Relaxed structures: R-3m MgCN2(01-12) on I222 Ag2BaSnS4(001)

6 cells of MgCN2(01-12) on 2 of Ag2BaSnS4(001), with [2-1-10] along [110]; the film is strained by +2.7% and −3.2% in the plane and +1.1% along its normal. The learned potential PET-MAD placed the film on the substrate, for up to three pairs of terminations. DFT then relaxed up to 6 Å on each side of the interface, with the rest of the substrate held and the rest of the film rigid, and the same atoms of each slab alone.

The interface (24 Ag, 12 Ba, 42 C, 42 Mg, 84 N, 48 S and 12 Sn atoms), relaxed in r2SCAN+rVV10:
264
Lattice="6.8451 7.1502 0 -6.8451 7.1502 0 0 0 56" pbc="T T F"
S -4.937 5.763 7.19
S 1.908 5.763 7.19
S -1.927 8.564 7.191
S 4.918 8.564 7.191
Ag -0.009 0.015 7.26
Ag -0.009 7.165 7.26
Sn -3.429 7.159 8.437
Sn 3.416 7.159 8.437
Ba 0.001 3.582 8.7
Ba 0.001 10.732 8.7
S -2.082 5.752 9.894
S 4.763 5.752 9.894
S -4.769 8.562 9.906
S 2.076 8.562 9.906
Ag -0.001 0.006 10.217
Ag -0.001 7.156 10.217
Ag -3.425 3.58 11.027
Ag 3.42 3.58 11.027
S -1.383 2.164 11.252
S 1.377 4.994 11.255
S -1.383 9.314 11.252
S 1.376 12.144 11.255
Sn 0 3.575 12.611
Ba -3.423 7.15 12.611
Ba 3.423 7.15 12.611
Sn 0 10.725 12.611
S 1.39 2.184 13.989
S -1.39 4.966 13.989
S 1.39 9.334 13.989
S -1.39 12.116 13.989
Ag -3.423 3.575 14.134
Ag 3.423 3.575 14.134
Ag 0 0 15.132
Ag 0 7.15 15.132
S -4.813 5.759 15.276
S 2.032 5.759 15.276
S -2.032 8.541 15.276
S 4.813 8.541 15.276
Ba 0 3.575 16.655
Sn -3.423 7.15 16.655
Sn 3.423 7.15 16.655
Ba 0 10.725 16.655
S -2.032 5.759 18.034
S 4.813 5.759 18.034
S -4.813 8.541 18.034
S 2.032 8.541 18.034
Ag 0 0 18.179
Ag 0 7.15 18.179
Ag -3.423 3.575 19.177
Ag 3.423 3.575 19.177
S -1.39 2.184 19.321
S 1.39 4.966 19.321
S -1.39 9.334 19.321
S 1.39 12.116 19.321
Sn 0 3.575 20.7
Ba -3.423 7.15 20.7
Ba 3.423 7.15 20.7
Sn 0 10.725 20.7
S 1.39 2.184 22.079
S -1.39 4.966 22.079
S 1.39 9.334 22.079
S -1.39 12.116 22.079
Ag -3.423 3.575 22.223
Ag 3.423 3.575 22.223
Ag 0 0 23.221
Ag 0 7.15 23.221
S -4.813 5.759 23.366
S 2.032 5.759 23.366
S -2.032 8.541 23.366
S 4.813 8.541 23.366
Ba 0 3.575 24.745
Sn -3.423 7.15 24.745
Sn 3.423 7.15 24.745
Ba 0 10.725 24.745
S -2.037 5.747 26.107
S 4.789 5.736 26.108
S -4.782 8.565 26.114
S 2.039 8.55 26.117
Ag 0.002 0.002 26.347
Ag 0.002 7.144 26.341
Ag -3.414 3.572 26.939
Ag -3.405 10.722 26.934
S -1.382 2.125 27.423
S 1.393 12.167 27.408
S 1.378 4.957 27.468
S -1.358 9.326 27.501
Sn -0.018 3.531 28.83
Ba -3.39 7.138 28.804
Ba 3.384 7.137 28.815
Sn 0.026 10.791 28.838
Ag -3.386 3.595 29.834
Ag -3.397 10.682 29.858
S 1.502 2.083 30.007
S -1.486 5.021 29.989
S 1.537 9.343 30.033
S -1.52 12.205 29.986
N 3.003 6.427 31.899
N -2.761 7.559 31.889
N 5.272 8.737 31.98
N 1.878 12.325 32.003
N 0.744 4.062 32.343
N -0.544 9.903 32.327
Mg 0.532 1.934 32.538
C -2.309 2.424 32.477
C -5.706 6.034 32.457
C 2.246 7.211 32.466
C -3.428 8.414 32.469
Mg -2.905 5.447 32.59
Mg 5.097 6.654 32.571
Mg 1.584 10.217 32.565
Mg 2.782 4.344 32.714
C -0.032 4.912 32.709
Mg -0.7 7.858 32.694
C -1.255 10.798 32.718
N -6.449 6.899 32.931
N -3.057 3.278 32.97
N 1.487 8.002 33.026
N -4.097 9.277 33.036
N -0.832 5.775 33.084
N -1.975 11.723 33.109
N 0.235 2.134 34.694
N -3.229 5.705 34.699
N 4.807 6.95 34.69
N 1.372 10.483 34.705
N 2.522 4.547 34.795
N -0.943 8.089 34.783
C -0.487 2.986 35.193
Mg -3.344 3.577 35.168
Mg -1.085 5.973 35.222
C -3.932 6.57 35.201
Mg -6.752 7.173 35.159
C 4.075 7.788 35.197
Mg 1.212 8.354 35.194
Mg -4.475 9.552 35.195
C 0.659 11.344 35.201
Mg -2.196 11.965 35.229
C 1.783 5.398 35.265
C -1.648 8.964 35.259
N -1.21 3.839 35.693
N 1.047 6.252 35.732
N -4.632 7.437 35.704
N 3.34 8.621 35.706
N -2.355 9.838 35.733
N -0.053 12.207 35.698
N -0.254 0.307 37.348
N 2.028 2.691 37.348
N -3.676 3.882 37.348
N 4.31 5.074 37.348
N -1.395 6.266 37.348
N 0.887 8.649 37.348
C -0.946 1.185 37.844
C 1.336 3.568 37.844
Mg -1.52 4.164 37.844
C -4.368 4.76 37.844
C 3.618 5.952 37.844
Mg 0.762 6.547 37.844
C -2.087 7.143 37.844
Mg -4.942 7.739 37.844
Mg 3.044 8.931 37.844
C 0.195 9.527 37.844
Mg -2.66 10.122 37.844
Mg -0.379 12.506 37.844
N -1.64 2.061 38.34
N 0.642 4.444 38.34
N -5.062 5.636 38.34
N 2.924 6.827 38.34
N -2.78 8.019 38.34
N -0.499 10.402 38.34
N -1.834 4.341 39.985
N 0.448 6.724 39.985
N -5.256 7.916 39.985
N 2.73 9.108 39.985
N -2.975 10.3 39.985
N -0.693 12.683 39.985
C 0.897 1.643 40.482
Mg -1.959 2.239 40.481
C 3.178 4.027 40.482
Mg 0.323 4.623 40.481
C -2.526 5.219 40.482
Mg -5.381 5.814 40.481
C 5.46 6.41 40.482
Mg 2.605 7.006 40.481
C -0.244 7.602 40.482
Mg -3.1 8.198 40.481
C 2.038 9.985 40.482
Mg -0.818 10.581 40.481
N 0.203 2.519 40.977
N 2.485 4.903 40.977
N -3.22 6.094 40.977
N 4.766 7.286 40.977
N -0.938 8.478 40.977
N 1.344 10.861 40.977
N -2.273 2.416 42.623
N 0.009 4.8 42.623
N -5.695 5.992 42.623
N 2.291 7.183 42.623
N -3.414 8.375 42.623
N -1.132 10.758 42.623
Mg -0.116 2.698 43.119
C -2.965 3.294 43.119
Mg 2.166 5.081 43.119
C -0.683 5.677 43.119
Mg -3.539 6.273 43.119
C -6.388 6.869 43.119
Mg 4.447 7.465 43.119
C 1.598 8.061 43.119
Mg -1.257 8.656 43.119
C -4.106 9.252 43.119
Mg 1.025 11.04 43.119
C -1.824 11.636 43.119
N -0.236 0.595 43.614
N 2.045 2.978 43.614
N -3.659 4.17 43.614
N 4.327 5.361 43.614
N -1.377 6.553 43.614
N 0.905 8.937 43.614
N -0.427 3.002 45.249
N 1.855 5.386 45.249
N -3.85 6.577 45.249
N 4.136 7.769 45.249
N -1.568 8.961 45.249
N 0.714 11.344 45.249
C -1.148 3.864 45.722
C 1.134 6.248 45.722
C -4.571 7.439 45.722
C 3.415 8.631 45.722
C -2.289 9.823 45.722
C -0.007 12.206 45.722
Mg -0.581 0.89 45.772
Mg 1.7 3.273 45.772
Mg -4.004 4.465 45.772
Mg 3.982 5.657 45.772
Mg -1.722 6.849 45.772
Mg 0.56 9.232 45.772
N -1.869 4.722 46.199
N 0.413 7.105 46.199
N -5.292 8.297 46.199
N 2.694 9.489 46.199
N -3.01 10.68 46.199
N -0.728 13.064 46.199
N -0.836 1.129 47.979
N 1.446 3.512 47.979
N -4.259 4.704 47.979
N 3.727 5.896 47.979
N -1.977 7.088 47.979
N 0.305 9.471 47.979
Mg -2.099 4.939 48.305
Mg 0.182 7.322 48.305
Mg -5.522 8.514 48.305
Mg 2.464 9.706 48.305
Mg -3.24 10.897 48.305
Mg -0.959 13.281 48.305
C -1.586 2.014 48.411
C 0.696 4.397 48.411
C -5.009 5.589 48.411
C 2.977 6.781 48.411
C -2.727 7.972 48.411
C -0.445 10.356 48.411
N -2.324 2.883 48.815
N -0.042 5.267 48.815
N -5.747 6.458 48.815
N 2.239 7.65 48.815
N -3.465 8.842 48.815
N -1.183 11.225 48.815

The strained slab of R-3m MgCN2(01-12) alone (42 C, 42 Mg and 84 N atoms), relaxed in r2SCAN+rVV10:
168
Lattice="6.8451 7.1502 0 -6.8451 7.1502 0 0 0 30.24" pbc="T T F"
N 0.679 3.987 6.773
N 2.96 6.37 6.772
N -2.744 7.562 6.772
N 5.242 8.753 6.773
N -0.462 9.945 6.772
N 1.82 12.329 6.773
C -2.345 2.471 7.182
C -0.063 4.855 7.182
C -5.768 6.046 7.182
C 2.218 7.238 7.182
C -3.486 8.43 7.182
C -1.204 10.813 7.182
Mg 0.448 1.935 7.305
Mg 2.729 4.318 7.306
Mg -2.975 5.51 7.305
Mg 5.011 6.701 7.306
Mg -0.693 7.893 7.305
Mg 1.589 10.276 7.305
N -3.098 3.355 7.614
N -0.816 5.738 7.614
N -6.521 6.93 7.614
N 1.465 8.122 7.614
N -4.239 9.314 7.614
N -1.957 11.697 7.614
N 0.218 2.141 9.401
N 2.5 4.524 9.401
N -3.205 5.716 9.401
N 4.781 6.908 9.401
N -0.923 8.099 9.401
N 1.359 10.483 9.401
Mg -3.352 3.595 9.833
Mg -1.071 5.978 9.833
Mg -6.775 7.17 9.832
Mg 1.211 8.362 9.833
Mg -4.493 9.553 9.833
Mg -2.211 11.937 9.833
C -0.504 3.005 9.874
C 1.778 5.388 9.874
C -3.927 6.58 9.874
C 4.059 7.772 9.874
C -1.645 8.963 9.874
C 0.637 11.347 9.874
N -1.226 3.869 10.345
N 1.055 6.253 10.345
N -4.649 7.444 10.345
N 3.337 8.636 10.345
N -2.367 9.828 10.345
N -0.085 12.211 10.345
N -0.266 0.309 11.989
N 2.016 2.693 11.989
N -3.688 3.885 11.989
N 4.298 5.076 11.989
N -1.407 6.268 11.989
N 0.875 8.651 11.989
C -0.958 1.187 12.486
C 1.324 3.57 12.486
Mg -1.532 4.166 12.485
C -4.38 4.762 12.486
C 3.606 5.954 12.486
Mg 0.75 6.549 12.485
C -2.099 7.145 12.486
Mg -4.954 7.741 12.485
Mg 3.032 8.933 12.485
C 0.183 9.529 12.486
Mg -2.672 10.125 12.485
Mg -0.391 12.508 12.485
N -1.652 2.063 12.981
N 0.63 4.446 12.981
N -5.074 5.638 12.981
N 2.912 6.83 12.981
N -2.792 8.021 12.981
N -0.511 10.405 12.981
N -1.846 4.343 14.627
N 0.436 6.727 14.627
N -5.268 7.918 14.627
N 2.718 9.11 14.627
N -2.987 10.302 14.627
N -0.705 12.685 14.627
C 0.885 1.646 15.123
Mg -1.971 2.241 15.123
C 3.167 4.029 15.123
Mg 0.311 4.625 15.123
C -2.538 5.221 15.123
Mg -5.393 5.816 15.123
C 5.448 6.412 15.123
Mg 2.593 7.008 15.123
C -0.256 7.604 15.123
Mg -3.112 8.2 15.123
C 2.026 9.988 15.123
Mg -0.83 10.583 15.123
N 0.191 2.522 15.618
N 2.473 4.905 15.618
N -3.232 6.097 15.618
N 4.754 7.288 15.618
N -0.95 8.48 15.618
N 1.332 10.863 15.618
N -2.285 2.419 17.264
N -0.003 4.802 17.264
N -5.707 5.994 17.264
N 2.279 7.186 17.264
N -3.426 8.377 17.264
N -1.144 10.761 17.264
Mg -0.128 2.7 17.76
C -2.977 3.296 17.76
Mg 2.154 5.083 17.76
C -0.695 5.679 17.76
Mg -3.551 6.275 17.76
C -6.399 6.871 17.76
Mg 4.435 7.467 17.76
C 1.587 8.063 17.76
Mg -1.269 8.659 17.76
C -4.118 9.255 17.76
Mg 1.013 11.042 17.76
C -1.836 11.638 17.76
N -0.248 0.597 18.256
N 2.034 2.98 18.256
N -3.671 4.172 18.256
N 4.315 5.364 18.256
N -1.389 6.555 18.256
N 0.893 8.939 18.256
N -0.439 3.005 19.89
N 1.843 5.388 19.89
N -3.862 6.58 19.89
N 4.124 7.771 19.89
N -1.58 8.963 19.89
N 0.702 11.347 19.89
Mg -0.593 0.892 20.413
Mg 1.689 3.276 20.413
C -1.16 3.866 20.363
Mg -4.016 4.467 20.413
Mg 3.97 5.659 20.413
C 1.122 6.25 20.363
Mg -1.734 6.851 20.413
C -4.583 7.442 20.363
C 3.403 8.633 20.363
Mg 0.548 9.234 20.413
C -2.301 9.825 20.363
C -0.019 12.208 20.363
N -1.881 4.724 20.84
N 0.401 7.107 20.84
N -5.304 8.299 20.84
N 2.682 9.491 20.84
N -3.022 10.682 20.84
N -0.74 13.066 20.84
N -0.848 1.131 22.62
N 1.433 3.515 22.62
N -4.271 4.706 22.62
N 3.715 5.898 22.62
N -1.989 7.09 22.62
N 0.293 9.473 22.62
Mg -2.111 4.941 22.947
Mg 0.17 7.324 22.947
Mg -5.534 8.516 22.947
Mg 2.452 9.708 22.947
Mg -3.252 10.9 22.947
Mg -0.97 13.283 22.947
C -1.598 2.016 23.053
C 0.684 4.399 23.053
C -5.021 5.591 23.053
C 2.965 6.783 23.053
C -2.739 7.974 23.053
C -0.457 10.358 23.053
N -2.336 2.885 23.456
N -0.054 5.269 23.456
N -5.759 6.461 23.456
N 2.227 7.652 23.456
N -3.477 8.844 23.456
N -1.195 11.227 23.456
